Relaxed surfaces of InBe2LiTe4 (I-4)

Miller indices refer to the conventional cell with roughly a = 6.0 Å, c = 11.8 Å. A slab's termination, or an adsorbate's site, needn't be the most stable one. Unless it was free, the lattice is the bulk crystal's, which may come from another functional.

A (102) slab (10 Be, 5 In, 5 Li and 20 Te atoms), relaxed in r2SCAN+rVV10 with the first 8 atoms held:
40
Lattice="6.053 0 0 0 16.8353 0 0 0 23.0957" pbc="T T F"
Te 4.786 1.954 11.422
Te 4.488 14.808 11.376
Be 0 4.065 11.503
Li 0 8.274 11.503
Te 4.293 10.297 11.494
In 0 12.483 11.503
Be 0 16.692 11.503
Te 4.592 6.036 11.719
Te 4.646 2.374 6.841
Te 4.673 6.279 7.13
Te 4.083 14.733 7.143
Te 4.421 10.275 7.341
Li 5.757 12.582 7.461
In 5.632 0.017 7.818
Be 5.699 4.241 7.801
Be 5.633 8.369 7.864
Li 3.153 2.062 9.19
Te 1.455 8.579 9.3
Be 3.078 10.49 9.309
Te 1.735 12.544 9.276
Te 1.327 4.042 9.443
In 3.006 6.287 9.402
Be 3.057 14.604 9.356
Te 1.637 16.655 9.641
Te 1.451 4.194 13.531
Te 1.815 8.201 13.497
Be 3.011 10.355 13.604
Te 1.287 16.5 13.561
In 3.046 1.877 13.665
Be 3.061 6.03 13.664
Te 1.594 12.331 13.793
Li 3.18 14.556 13.833
In 5.642 8.176 15.106
Be 5.726 12.461 15.181
Be 5.614 16.461 15.237
Li 5.785 3.811 15.587
Te 4.362 10.542 15.687
Te 4.188 6.007 15.831
Te 4.428 1.526 16.028
Te 4.803 14.409 16.025

A (103) slab (16 Be, 8 In, 8 Li and 32 Te atoms), relaxed in r2SCAN+rVV10 with the first 22 atoms held:
64
Lattice="11.2167 0 0 3.2664 11.657 0 0 0 27.4531" pbc="T T F"
Te 4.06 3.631 11.597
Te 5.693 9.459 11.597
Be 5.393 1.632 12.087
Be 7.026 7.46 12.087
Te 7.731 2.292 12.416
Te 9.364 8.12 12.416
Be 9.368 0.518 12.907
Be 11.001 6.347 12.907
Te 11.583 1.415 13.503
Te 13.216 7.244 13.503
Li 3.759 5.233 13.727
Li 5.393 11.061 13.727
Te 4.514 0.563 14.112
Te 6.147 6.391 14.112
In 7.734 4.119 14.546
In 9.368 9.947 14.546
Te 10.377 5.004 14.875
Te 12.01 10.832 14.875
Be 11.71 3.005 15.366
Be 13.343 8.833 15.366
Te 2.832 3.665 15.695
Te 4.465 9.493 15.695
Li 2.692 2.341 7.296
Te 4.873 3.842 7.409
Te 6.357 9.646 7.414
Te 8.991 2.11 7.988
Te 10.616 7.925 7.991
In 6.326 1.811 8.517
In 7.916 7.718 8.465
Te 3.051 6.858 8.976
Te 1.363 0.943 9.134
Be 10.223 0.59 9.268
Be 11.94 6.457 9.266
Be 6.231 10.712 9.546
Be 4.571 5.002 9.576
Te 6.861 5.831 10.22
Te 8.492 11.634 10.249
Li 8.667 3.755 10.267
Li 10.311 9.547 10.252
Te 11.008 4.972 10.845
Te 12.643 10.764 10.873
In 1.444 2.755 11.33
In 3.094 8.498 11.256
Be 4.438 1.915 16.193
Be 6.049 7.712 16.237
Te 8.336 8.553 16.738
Te 6.698 2.735 16.75
Li 10.047 6.481 17.234
Li 8.399 0.646 17.253
Te 10.831 1.881 17.334
Te 12.456 7.737 17.34
In 2.922 5.509 17.879
In 4.432 11.203 17.938
Be 7.091 4.655 18.132
Te 3.858 0.514 18.16
Be 8.774 10.4 18.183
Te 5.53 6.462 18.286
Be 10.932 3.682 18.935
Be 12.619 9.52 18.996
Te 9.059 5.041 19.31
Te 10.708 10.862 19.354
Te 1.677 4.392 20.104
Te 3.388 10.05 20.148
Li 3.101 2.162 20.152

A (112) slab (6 Be, 3 In, 3 Li and 12 Te atoms), relaxed in r2SCAN+rVV10 with the first 8 atoms held:
24
Lattice="7.2483 0 0 0 8.5602 0 0 0 22.2601" pbc="T T F"
Te 1.044 2.351 10.624
Te 4.813 8.422 10.639
Te 0.881 6.209 10.846
Te 4.563 4.418 10.98
In 2.193 0 11.636
Li 5.818 2.14 11.636
Be 2.193 4.28 11.636
Be 5.818 6.42 11.636
Te 7.036 3.288 6.869
Te 3.964 6.528 6.905
Te 6.831 0.494 7.096
Te 3.322 1.814 7.246
In 4.603 4.148 8.186
Be 4.652 8.536 8.169
Be 1.236 1.996 8.303
Li 1.703 7.194 8.279
Te 2.119 4.131 14.07
Te 5.847 6.58 14.077
Be 6.768 0.139 14.401
Be 3.256 2.128 14.423
Te 5.599 2.146 14.449
Te 1.952 0.126 14.483
Li 3.325 6.379 14.777
In 7.017 4.447 16.023
